Relaxed structures from a DFT study of one Mg atom on free-standing monolayer 1H-MoTe2 with one Te vacancy in the upper face

They can include metastable forms and reference structures, such as a clean host or a free molecule. Learned potentials proposed many of the starting structures, and made any amorphous part.

A slab (MgMo21Te41), relaxed in r2SCAN+rVV10:
63
Lattice="15.928 3.0653 0 -10.6187 12.2614 0 0 0 18" pbc="T T F"
Mg -8.766 11.211 6.09
Te 5.265 15.316 8.105
Te 1.768 3.05 8.242
Te -1.798 3.099 8.21
Te 3.526 12.245 8.227
Te 7.088 12.213 8.222
Te 5.321 3.078 8.308
Te 8.848 3.071 8.31
Te 12.38 3.091 8.259
Te -3.544 6.136 8.291
Te -0.001 6.145 8.284
Te 3.536 6.111 8.31
Te 7.082 6.123 8.32
Te 10.613 6.133 8.302
Te -5.293 9.193 8.274
Te -1.766 9.205 8.294
Te 1.771 9.195 8.294
Te 5.299 9.162 8.297
Te 8.855 9.17 8.294
Te -7.092 12.299 8.279
Te -3.529 12.272 8.293
Te -0.005 12.267 8.286
Mo 14.257 4.132 9.945
Mo 5.348 13.334 9.922
Mo 1.621 0.968 9.967
Mo -0.013 4.057 10.033
Mo -7.102 10.224 10.027
Mo 1.789 13.296 10.047
Mo 5.307 1.029 10.084
Mo 3.516 4.046 10.087
Mo -3.523 4.081 10.076
Mo 7.082 4.083 10.116
Mo 10.63 4.095 10.087
Mo 5.304 7.135 10.108
Mo -5.319 7.155 10.084
Mo -1.776 7.156 10.084
Mo 1.767 7.152 10.092
Mo 8.853 7.155 10.109
Mo -3.546 10.229 10.085
Mo 0.005 10.227 10.088
Mo 3.552 10.231 10.071
Mo 7.076 10.211 10.072
Mo -1.768 13.284 10.097
Te 1.683 2.945 11.834
Te -1.716 2.993 11.847
Te 12.53 3.097 11.8
Te -7.213 12.263 11.808
Te 7.028 12.343 11.818
Te 3.624 12.362 11.805
Te 5.29 3.048 11.897
Te 8.878 3.063 11.901
Te -3.539 6.123 11.877
Te -0.006 6.095 11.858
Te 3.516 6.096 11.889
Te 7.081 6.129 11.91
Te 10.644 6.129 11.89
Te -5.346 9.22 11.856
Te -1.771 9.203 11.88
Te 1.785 9.213 11.879
Te 5.307 9.209 11.88
Te 8.837 9.218 11.889
Te -3.556 12.265 11.889
Te 0.036 12.284 11.872

A slab (MgMo21Te41), relaxed in r2SCAN+rVV10:
63
Lattice="15.928 3.0653 0 -10.6187 12.2614 0 0 0 18" pbc="T T F"
Mg 1.841 1.053 6.134
Te 5.273 15.297 8.068
Te -1.809 3.056 8.197
Te 1.77 3.14 8.172
Te 5.329 3.09 8.242
Te 12.383 3.092 8.209
Te -0.031 6.161 8.244
Te -5.313 9.176 8.245
Te -7.049 12.248 8.205
Te 3.518 12.23 8.174
Te 7.054 12.231 8.19
Te 8.853 3.079 8.268
Te -3.555 6.13 8.257
Te 7.076 6.144 8.277
Te 10.603 6.14 8.271
Te 3.541 6.156 8.254
Te -1.79 9.21 8.256
Te 1.752 9.199 8.253
Te 5.294 9.192 8.261
Te 8.838 9.192 8.266
Te -3.535 12.271 8.251
Te -0.012 12.269 8.25
Mo 1.673 1.051 9.863
Mo 14.255 4.04 9.929
Mo 5.25 13.337 9.898
Mo 5.295 1.047 10.023
Mo -0.033 4.066 9.99
Mo 3.529 4.084 10.022
Mo 12.395 7.141 10.044
Mo 1.757 7.152 10.046
Mo -7.123 10.202 9.998
Mo -3.566 10.231 10.046
Mo -0.011 10.224 10.049
Mo 3.524 10.243 10.037
Mo 7.057 10.23 10.039
Mo 1.802 13.307 9.999
Mo 7.077 4.096 10.063
Mo 10.64 4.092 10.051
Mo -5.319 7.148 10.057
Mo -1.793 7.163 10.051
Mo 5.294 7.157 10.066
Mo 8.841 7.163 10.074
Mo -1.778 13.292 10.054
Te -7.229 12.288 11.732
Te -1.717 2.965 11.792
Te 1.702 2.981 11.767
Te 5.28 3.063 11.836
Te 12.519 3.074 11.792
Te -0.021 6.099 11.816
Te 3.512 6.11 11.843
Te -5.361 9.216 11.827
Te -1.79 9.21 11.845
Te 1.765 9.21 11.839
Te 5.288 9.223 11.845
Te -3.576 12.278 11.838
Te 0.029 12.29 11.82
Te 3.58 12.358 11.801
Te 6.98 12.358 11.768
Te 8.869 3.071 11.852
Te -3.543 6.117 11.85
Te 7.068 6.137 11.866
Te 10.634 6.13 11.855
Te 8.823 9.225 11.857

A slab (MgMo21Te41), relaxed in r2SCAN+rVV10:
63
Lattice="15.928 3.0653 0 -10.6187 12.2614 0 0 0 18" pbc="T T F"
Mg 1.827 1.077 6.133
Te 5.265 15.314 8.069
Te -1.806 3.066 8.188
Te 1.773 3.101 8.208
Te 5.335 3.071 8.239
Te 12.354 3.069 8.18
Te -0.013 6.145 8.243
Te -5.299 9.161 8.244
Te -7.013 12.227 8.167
Te 3.556 12.245 8.206
Te 7.047 12.235 8.2
Te -3.515 12.254 8.245
Te 0.006 12.251 8.248
Te 8.85 3.064 8.26
Te -3.545 6.122 8.251
Te 3.548 6.137 8.261
Te 7.074 6.129 8.278
Te 10.6 6.13 8.266
Te -1.77 9.192 8.254
Te 1.773 9.189 8.261
Te 5.304 9.183 8.269
Te 8.838 9.184 8.268
Mo 1.751 0.922 9.862
Mo 14.181 4.021 9.899
Mo 5.309 13.391 9.929
Mo -0.036 4.065 9.998
Mo 3.554 4.064 10.026
Mo 10.638 4.072 10.042
Mo -1.778 7.148 10.049
Mo 12.391 7.137 10.035
Mo -7.116 10.206 9.988
Mo -3.547 10.217 10.041
Mo 3.546 10.233 10.046
Mo 7.064 10.233 10.046
Mo -5.315 13.278 10.017
Mo -1.763 13.281 10.049
Mo 1.808 13.301 10.001
Mo 7.083 4.075 10.062
Mo -5.31 7.133 10.054
Mo 1.766 7.137 10.052
Mo 5.301 7.146 10.072
Mo 8.838 7.149 10.07
Mo 0.003 10.211 10.05
Te 1.715 2.921 11.73
Te -1.736 2.944 11.771
Te 5.293 3.036 11.837
Te 12.5 3.059 11.8
Te -3.535 6.105 11.848
Te -0.011 6.085 11.826
Te 3.521 6.089 11.848
Te 10.634 6.116 11.845
Te -5.348 9.204 11.815
Te -1.776 9.194 11.843
Te 1.778 9.199 11.844
Te -7.181 12.247 11.768
Te -3.557 12.262 11.831
Te 0.041 12.276 11.82
Te 3.606 12.367 11.794
Te 7.014 12.364 11.788
Te 8.874 3.056 11.85
Te 7.073 6.118 11.867
Te 5.303 9.212 11.854
Te 8.832 9.213 11.855

A slab (MgMo21Te41), relaxed in r2SCAN+rVV10:
63
Lattice="15.928 3.0653 0 -10.6187 12.2614 0 0 0 18" pbc="T T F"
Mg 0.017 2.104 6.093
Te 5.282 15.293 8.12
Te -1.806 3.101 8.214
Te 12.371 3.065 8.231
Te 3.544 12.238 8.248
Te 7.088 12.219 8.212
Te -7.09 12.268 8.235
Te 1.797 3.043 8.272
Te 5.329 3.065 8.306
Te 8.852 3.067 8.305
Te 3.553 6.135 8.3
Te 7.079 6.124 8.318
Te 10.595 6.137 8.295
Te -3.556 6.151 8.283
Te 0.004 6.152 8.274
Te -5.311 9.198 8.284
Te -1.775 9.203 8.292
Te 1.771 9.196 8.292
Te 5.311 9.184 8.304
Te 8.844 9.187 8.299
Te -3.55 12.269 8.301
Te -0.01 12.256 8.286
Mo 14.225 4.109 9.925
Mo 5.377 13.33 9.944
Mo 1.663 0.931 9.965
Mo -0.008 4.066 10.024
Mo -7.122 10.231 10.037
Mo 1.787 13.29 10.044
Mo 5.269 1.017 10.082
Mo -3.54 4.094 10.067
Mo 3.545 4.079 10.084
Mo 7.088 4.078 10.111
Mo 10.642 4.093 10.076
Mo -1.777 7.148 10.078
Mo 1.773 7.149 10.086
Mo 5.308 7.146 10.108
Mo -5.318 7.155 10.087
Mo 8.846 7.157 10.106
Mo -3.549 10.221 10.087
Mo 0 10.216 10.087
Mo 3.544 10.222 10.078
Mo 7.079 10.238 10.081
Mo -1.771 13.283 10.094
Te -1.723 2.991 11.821
Te 1.704 2.952 11.806
Te 12.526 3.087 11.802
Te -7.22 12.252 11.836
Te 7.031 12.347 11.846
Te 3.622 12.354 11.802
Te 5.293 3.049 11.892
Te 8.887 3.063 11.892
Te -3.541 6.122 11.876
Te -0.002 6.091 11.851
Te 3.525 6.109 11.893
Te 7.081 6.127 11.907
Te 10.642 6.129 11.881
Te -5.351 9.219 11.859
Te -1.776 9.194 11.879
Te 1.778 9.206 11.883
Te 5.309 9.215 11.884
Te 8.838 9.219 11.891
Te -3.567 12.265 11.88
Te 0.03 12.275 11.868

A slab (MgMo21Te41), relaxed in r2SCAN+rVV10:
63
Lattice="15.928 3.0653 0 -10.6187 12.2614 0 0 0 18" pbc="T T F"
Te -0.002 0.001 7.154
Te -1.777 3.086 7.167
Te 1.777 3.087 7.171
Te 8.844 3.072 7.238
Te 12.364 3.064 7.17
Te -3.542 6.127 7.23
Te 0 6.139 7.239
Te 3.544 6.132 7.238
Te 7.077 6.132 7.246
Te -5.306 9.191 7.24
Te -1.772 9.197 7.225
Te 1.772 9.198 7.23
Te 8.843 9.192 7.239
Te 3.522 12.247 7.168
Te 7.09 12.245 7.171
Te -7.06 12.257 7.168
Te -3.545 12.265 7.231
Te -0.009 12.26 7.239
Te 5.308 3.066 7.255
Te 10.617 6.132 7.254
Te 5.307 9.197 7.255
Mo 1.773 1.023 8.919
Mo 14.153 4.092 8.918
Mo 5.305 13.28 8.919
Mo -3.511 4.08 9.023
Mo -0.002 4.055 8.997
Mo 3.512 4.081 9.026
Mo 7.087 4.093 9.044
Mo 10.636 4.069 9.026
Mo -5.31 7.137 9.031
Mo 5.307 7.143 9.044
Mo -1.783 7.159 9.027
Mo 1.781 7.161 9.031
Mo 8.838 7.159 9.044
Mo -7.109 10.235 8.998
Mo -3.531 10.225 9.027
Mo -0.002 10.206 9.027
Mo 3.529 10.249 9.024
Mo 7.084 10.245 9.027
Mo -5.332 13.262 9.024
Mo -1.785 13.292 9.031
Mo 1.795 13.301 8.997
Mg -0.001 0.001 10.833
Te -1.726 3.004 10.801
Te 1.725 3.004 10.798
Te 5.294 3.055 10.814
Te 8.864 3.065 10.833
Te 12.462 3.06 10.798
Te -3.534 6.119 10.827
Te -0.002 6.112 10.797
Te 3.528 6.119 10.834
Te 7.077 6.132 10.846
Te 10.633 6.125 10.814
Te -5.327 9.206 10.798
Te -1.772 9.196 10.829
Te 1.775 9.209 10.827
Te 5.304 9.214 10.814
Te 8.84 9.212 10.834
Te -7.156 12.254 10.801
Te -3.555 12.262 10.827
Te 0.015 12.271 10.797
Te 3.568 12.332 10.801
Te 7.044 12.331 10.799

A slab (MgMo21Te41), relaxed in r2SCAN+rVV10:
63
Lattice="15.928 3.0653 0 -10.6187 12.2614 0 0 0 18" pbc="T T F"
Te 15.9 3.063 6.066
Te 1.781 3.03 6.22
Te -1.777 3.084 6.193
Te 12.402 3.076 6.231
Te 0.009 6.138 6.242
Te -5.311 9.194 6.247
Te -1.772 9.192 6.248
Te 1.771 9.198 6.241
Te -7.109 12.287 6.211
Te -0.006 12.256 6.245
Te 3.55 12.253 6.196
Te 7.069 12.256 6.174
Te 5.321 3.065 6.267
Te 8.86 3.069 6.27
Te -3.542 6.127 6.254
Te 3.539 6.119 6.254
Te 7.074 6.127 6.269
Te 10.612 6.137 6.287
Te 5.308 9.187 6.253
Te 8.837 9.2 6.253
Te -3.547 12.266 6.259
Mo 1.64 0.936 7.949
Mo 14.265 4.107 7.931
Mo 5.349 13.366 7.909
Mo 5.279 1.016 8.043
Mo 0.017 4.065 8.002
Mo 3.532 4.066 8.043
Mo -5.317 7.144 8.049
Mo -1.771 7.146 8.045
Mo 1.776 7.16 8.044
Mo -7.12 10.237 7.996
Mo -3.541 10.216 8.044
Mo 0 10.212 8.042
Mo 3.544 10.228 8.027
Mo 7.069 10.254 8.032
Mo 1.796 13.264 8.006
Mo -3.513 4.088 8.051
Mo 7.093 4.086 8.071
Mo 10.634 4.081 8.06
Mo 5.3 7.144 8.057
Mo 8.819 7.178 8.064
Mo -1.768 13.285 8.057
Te -1.69 2.993 9.802
Te 1.725 2.953 9.79
Te 5.295 3.05 9.848
Te 12.538 3.064 9.762
Te -3.534 6.133 9.847
Te 0.015 6.109 9.818
Te 3.521 6.109 9.845
Te 10.616 6.147 9.822
Te -5.35 9.218 9.813
Te -1.771 9.194 9.84
Te 1.783 9.212 9.837
Te 5.304 9.216 9.831
Te 8.818 9.243 9.848
Te -7.212 12.253 9.798
Te -3.564 12.257 9.841
Te 0.028 12.26 9.827
Te 3.626 12.336 9.774
Te 7.021 12.368 9.799
Te 8.871 3.054 9.864
Te 7.058 6.135 9.863
Mg 12.387 5.078 11.934

A slab (MgMo21Te41), relaxed in r2SCAN+rVV10:
63
Lattice="15.928 3.0653 0 -10.6187 12.2614 0 0 0 18" pbc="T T F"
Te 5.454 15.081 6.749
Te -1.899 3.321 6.917
Te -6.923 12.165 6.92
Te -0.012 6.302 7.036
Te 1.613 2.963 7.083
Te 5.25 3.037 7.134
Te -3.567 6.188 7.125
Te -5.267 9.165 7.122
Te 7.093 12.149 7.094
Te 3.477 6.093 7.167
Te 7.022 6.09 7.207
Te 10.554 6.058 7.204
Te 8.832 9.137 7.183
Te 5.263 9.166 7.196
Te -1.75 9.279 7.162
Te 1.783 9.254 7.222
Te -3.477 12.302 7.193
Te 8.906 3.09 7.287
Te 3.51 12.311 7.268
Te 0.094 12.387 7.293
Te 12.821 3.344 7.734
Mo -0.525 1.64 8.522
Mo 1.886 0.642 8.671
Mo -0.173 4.313 8.814
Mo 3.424 3.991 8.894
Mo -5.312 7.156 8.946
Mo -1.764 7.197 8.925
Mo 12.262 7.21 8.926
Mo -7.088 10.192 8.857
Mo -5.381 13.245 8.912
Mo 5.454 13.335 8.854
Mo 6.979 4.035 8.989
Mo 1.717 7.145 8.96
Mo 5.238 7.114 8.984
Mo 8.803 7.118 8.999
Mo -3.556 10.234 8.951
Mo 3.573 10.234 9.023
Mo 7.06 10.185 8.962
Mo -0.009 10.264 9.005
Mo 10.593 4.159 9.145
Mo -1.756 13.301 9.054
Mo 1.821 13.29 9.192
Te 1.467 2.771 10.44
Te -1.876 2.924 10.548
Mg 14.679 2.95 10.524
Te 5.151 3.002 10.732
Te 3.439 6.017 10.729
Te -3.537 6.159 10.737
Te -5.342 9.201 10.717
Te -7.172 12.171 10.704
Te 7.107 12.295 10.713
Te 8.735 3.081 10.841
Te -0.053 6.149 10.767
Te 7.002 6.088 10.776
Te 10.57 6.213 10.84
Te 5.314 9.148 10.791
Te -1.802 9.213 10.757
Te 1.763 9.193 10.775
Te 8.835 9.202 10.755
Te -3.61 12.265 10.756
Te 3.701 12.291 10.844
Te -0.03 12.236 10.881
Te 12.083 2.988 11.251

A slab (MgMo21Te41), relaxed in r2SCAN+rVV10:
63
Lattice="15.928 3.0653 0 -10.6187 12.2614 0 0 0 18" pbc="T T F"
Te 12.091 2.8 7.017
Te -1.724 3.507 7.002
Te -7.012 12.214 7.239
Te 1.767 3.084 7.29
Te 8.755 3.054 7.325
Te -3.608 6.238 7.305
Te 10.538 6.156 7.269
Te 0.041 6.26 7.333
Te -3.547 12.244 7.342
Te -0.086 12.151 7.312
Te 5.272 3.061 7.375
Te 3.532 6.102 7.433
Te 7.029 6.126 7.381
Te -5.347 9.217 7.366
Te -1.797 9.193 7.368
Te 1.779 9.205 7.393
Te 5.299 9.183 7.406
Te 8.797 9.224 7.38
Te 3.562 12.227 7.354
Te 7.036 12.289 7.365
Te 15.761 3.155 7.551
Mg 13.412 4.568 8.51
Mo 1.874 0.985 9.041
Mo 10.575 4.096 9.034
Mo 12.301 7.231 9.025
Mo 0.033 4.197 9.072
Mo -1.79 7.142 9.145
Mo 8.823 7.146 9.143
Mo -7.12 10.26 9.148
Mo 1.702 13.153 9.061
Mo -5.311 13.265 9.133
Mo -1.778 13.264 9.132
Mo 3.474 4 9.185
Mo 7.032 4.078 9.176
Mo 5.303 7.145 9.209
Mo -5.348 7.186 9.163
Mo 1.761 7.18 9.199
Mo -3.561 10.223 9.16
Mo -0.027 10.19 9.18
Mo 3.541 10.218 9.191
Mo 7.047 10.251 9.186
Mo 5.303 13.315 9.178
Mo -0.328 0.732 10.155
Te 12.622 3.03 10.686
Te -1.762 3.103 10.789
Te 8.892 3.071 10.905
Te -3.582 6.114 10.922
Te 10.636 6.104 10.867
Te -5.351 9.223 10.95
Te -7.108 12.267 10.941
Te -3.544 12.267 10.946
Te -0.021 12.252 10.945
Te 1.606 2.941 10.965
Te 5.28 3.021 10.965
Te -0.012 6.147 10.958
Te 3.514 6.076 10.976
Te 7.083 6.118 10.979
Te -1.807 9.174 10.961
Te 1.763 9.214 10.998
Te 5.303 9.207 10.997
Te 8.825 9.197 10.957
Te 3.518 12.317 10.951
Te 7.04 12.348 10.992

A slab (MgMo21Te41), relaxed in r2SCAN+rVV10:
63
Lattice="15.928 3.0653 0 -10.6187 12.2614 0 0 0 18" pbc="T T F"
Te -0.116 0.245 6.73
Te 1.772 3.261 6.88
Te 7.233 12.04 6.936
Te -1.832 3.145 7.029
Te -5.184 9.113 7.032
Te 5.282 3.028 7.115
Te -3.543 6.112 7.135
Te -0.019 6.229 7.09
Te 3.544 6.172 7.147
Te -7.215 12.193 7.073
Te 8.863 3.027 7.229
Te 7.065 6.097 7.192
Te 10.611 6.058 7.174
Te 8.872 9.108 7.155
Te -1.734 9.243 7.195
Te 5.237 9.21 7.208
Te -3.57 12.248 7.16
Te 12.415 2.989 7.276
Te 1.823 9.297 7.261
Te 0.065 12.273 7.268
Te 3.959 12.509 7.79
Mo -9.441 11.012 8.539
Mo 1.52 1.329 8.642
Mo -0.018 4.117 8.817
Mo 14.301 4.238 8.81
Mo -6.961 9.974 8.814
Mo 3.477 4.056 8.874
Mo -5.289 7.145 8.928
Mo 1.739 7.146 8.941
Mo 12.391 7.129 8.932
Mo -1.79 7.151 8.932
Mo 7.072 10.095 8.944
Mo -3.589 10.196 8.948
Mo -5.425 13.242 8.882
Mo 7.023 4.033 8.966
Mo 10.637 4.083 9.019
Mo 5.299 7.14 8.983
Mo 8.871 7.102 8.975
Mo 0 10.235 9.048
Mo -1.819 13.229 9.005
Mo 3.575 10.162 9.152
Mo 1.695 13.249 9.196
Te -7.475 12.173 10.433
Mg 4.529 14.226 10.454
Te 6.922 12.254 10.56
Te 5.195 2.989 10.701
Te -1.689 3.081 10.694
Te 1.659 3.052 10.666
Te -3.54 6.104 10.73
Te -0.03 6.099 10.698
Te 3.501 6.069 10.715
Te 8.876 9.17 10.744
Te -3.695 12.24 10.735
Te 8.817 3.034 10.772
Te 12.527 3.175 10.804
Te 7.069 6.074 10.757
Te 10.64 6.131 10.786
Te 1.718 9.094 10.832
Te 5.361 9.115 10.844
Te -5.329 9.154 10.771
Te -1.822 9.174 10.758
Te -0.133 12.235 10.903
Te 3.254 12.011 11.27

A slab (MgMo21Te41), relaxed in r2SCAN+rVV10:
63
Lattice="15.928 3.0653 0 -10.6187 12.2614 0 0 0 18" pbc="T T F"
Te -9.268 12.155 5.762
Mg 15.777 3.045 7.927
Te -1.687 2.931 8.646
Te 1.713 2.992 8.639
Te 5.29 3.072 8.63
Te 8.879 3.074 8.639
Te 12.548 3.058 8.642
Te -3.549 6.097 8.643
Te -0.015 6.125 8.627
Te 3.515 6.107 8.646
Te 7.068 6.136 8.64
Te 10.626 6.131 8.627
Te -5.371 9.206 8.619
Te -1.803 9.198 8.633
Te 1.764 9.211 8.642
Te 5.283 9.198 8.636
Te 8.796 9.229 8.648
Te -3.608 12.274 8.632
Te -0.021 12.267 8.619
Te 3.567 12.344 8.625
Te -7.314 12.303 8.669
Te 6.924 12.367 8.676
Mo 1.374 0.968 10.429
Mo 5.219 1.045 10.419
Mo 14.547 3.863 10.403
Mo 3.509 4.049 10.437
Mo 0 4.071 10.426
Mo 7.079 4.087 10.427
Mo 10.696 4.092 10.414
Mo -1.781 7.143 10.424
Mo 1.748 7.15 10.431
Mo 12.418 7.08 10.421
Mo -5.335 7.161 10.423
Mo 5.286 7.151 10.437
Mo 8.845 7.159 10.429
Mo -7.162 10.234 10.407
Mo -3.596 10.222 10.415
Mo -0.021 10.233 10.421
Mo 3.546 10.257 10.429
Mo 7 10.255 10.443
Mo -1.791 13.28 10.417
Mo 1.775 13.28 10.414
Mo 5.16 13.627 10.427
Te -1.691 2.909 12.192
Te 1.707 2.977 12.222
Te 5.295 3.057 12.224
Te 8.892 3.07 12.2
Te 12.562 3.067 12.181
Te -3.55 6.094 12.201
Te -0.022 6.122 12.227
Te 3.511 6.108 12.225
Te 7.075 6.131 12.224
Te 10.638 6.118 12.214
Te -5.377 9.215 12.209
Te -1.809 9.204 12.207
Te 1.757 9.217 12.212
Te 5.275 9.204 12.238
Te 8.809 9.228 12.215
Te -7.287 12.292 12.164
Te -3.606 12.273 12.198
Te -0.017 12.274 12.215
Te 3.566 12.349 12.215
Te 6.933 12.401 12.181

A slab (MgMo21Te41), relaxed in r2SCAN+rVV10:
63
Lattice="15.928 3.0653 0 -10.6187 12.2614 0 0 0 18" pbc="T T F"
Te 12.037 2.868 7.04
Te -6.869 12.115 7.019
Te -10.502 12.178 7.13
Te -1.742 3.221 7.23
Te 0.021 6.291 7.202
Te 7.137 12.187 7.17
Te 1.741 3.037 7.277
Te 5.247 3.031 7.258
Te 8.692 3.03 7.251
Te -3.541 6.124 7.28
Te 3.513 6.129 7.316
Te 7.018 6.119 7.307
Te 10.548 6.113 7.28
Te -5.272 9.117 7.256
Te -1.784 9.174 7.284
Te 1.8 9.232 7.306
Te 5.298 9.204 7.299
Te 8.831 9.163 7.304
Te -3.519 12.219 7.252
Te -0.075 12.166 7.254
Te 3.553 12.322 7.293
Mo 2.135 0.753 8.867
Mg 13.2 4.28 8.923
Mo -0.119 1.806 8.977
Mo -7.063 10.186 8.999
Mo -5.317 13.221 9.028
Mo 1.639 13.226 9.038
Mo 5.533 13.297 8.961
Mo 3.515 4.043 9.072
Mo 6.965 4.043 9.083
Mo 10.403 4.055 9.052
Mo -0.011 4.41 9.07
Mo -5.3 7.12 9.084
Mo -1.757 7.147 9.093
Mo 8.803 7.124 9.093
Mo 1.749 7.187 9.104
Mo 5.273 7.167 9.105
Mo 12.303 7.175 9.08
Mo -3.555 10.197 9.066
Mo -0.025 10.185 9.091
Mo 7.072 10.245 9.082
Mo 3.568 10.267 9.088
Mo -1.802 13.249 9.069
Te 1.689 2.871 10.77
Te -5.327 9.168 10.848
Te 3.617 12.443 10.771
Te 12.141 2.923 10.946
Te 5.23 2.988 10.872
Te 8.722 3.026 10.889
Te -1.718 3.07 10.852
Te -3.543 6.11 10.894
Te 3.504 6.093 10.879
Te 7.024 6.104 10.886
Te 10.56 6.089 10.871
Te -1.803 9.189 10.885
Te 5.305 9.231 10.893
Te 8.826 9.185 10.873
Te 1.802 9.251 10.889
Te -7.053 12.15 10.889
Te -3.567 12.234 10.86
Te -0.052 12.206 10.885
Te 7.115 12.322 10.881
Te 0.01 6.255 10.981

A slab (MgMo21Te41), relaxed in r2SCAN+rVV10:
63
Lattice="15.928 3.0653 0 -10.6187 12.2614 0 0 0 18" pbc="T T F"
Mg 14.124 4.132 6.133
Te -10.548 12.243 8.066
Te 12.349 3.024 8.171
Te -1.748 3.092 8.21
Te 1.835 3.057 8.189
Te -3.526 6.127 8.25
Te 0.043 6.135 8.243
Te 10.613 6.131 8.241
Te -5.286 9.179 8.25
Te 0.013 12.216 8.243
Te 3.593 12.229 8.199
Te 7.081 12.24 8.212
Te -7.017 12.255 8.177
Te 5.346 3.051 8.26
Te 8.852 3.051 8.256
Te 3.574 6.12 8.267
Te 7.094 6.118 8.277
Te -1.748 9.169 8.257
Te 1.804 9.18 8.257
Te 5.335 9.174 8.271
Te 8.86 9.188 8.27
Te -3.509 12.241 8.253
Mo 1.774 0.945 9.898
Mo 14.206 3.977 9.864
Mo 5.322 13.392 9.93
Mo 0.064 4.056 9.998
Mo 3.566 4.056 10.039
Mo 10.654 4.077 10.023
Mo -1.744 7.118 10.046
Mo 12.396 7.127 10.022
Mo -7.091 10.228 10
Mo -3.517 10.202 10.049
Mo 3.572 10.225 10.044
Mo -5.297 13.256 10.038
Mo -1.738 13.267 10.046
Mo 1.828 13.262 9.989
Mo 7.106 4.069 10.067
Mo -5.287 7.139 10.054
Mo 1.802 7.144 10.057
Mo 5.33 7.138 10.074
Mo 8.868 7.141 10.063
Mo 0.028 10.19 10.05
Mo 7.088 10.23 10.052
Te -1.693 2.918 11.728
Te 1.761 2.931 11.771
Te 5.323 3.031 11.846
Te 8.906 3.049 11.842
Te 12.521 3.042 11.77
Te -3.511 6.088 11.839
Te 0.033 6.073 11.827
Te 10.661 6.103 11.837
Te -5.325 9.204 11.821
Te -1.747 9.168 11.843
Te -7.159 12.246 11.799
Te -3.524 12.247 11.84
Te 0.063 12.256 11.817
Te 3.623 12.356 11.791
Te 7.028 12.367 11.791
Te 3.552 6.091 11.856
Te 7.104 6.115 11.867
Te 1.808 9.197 11.851
Te 5.327 9.205 11.857
Te 8.86 9.206 11.852
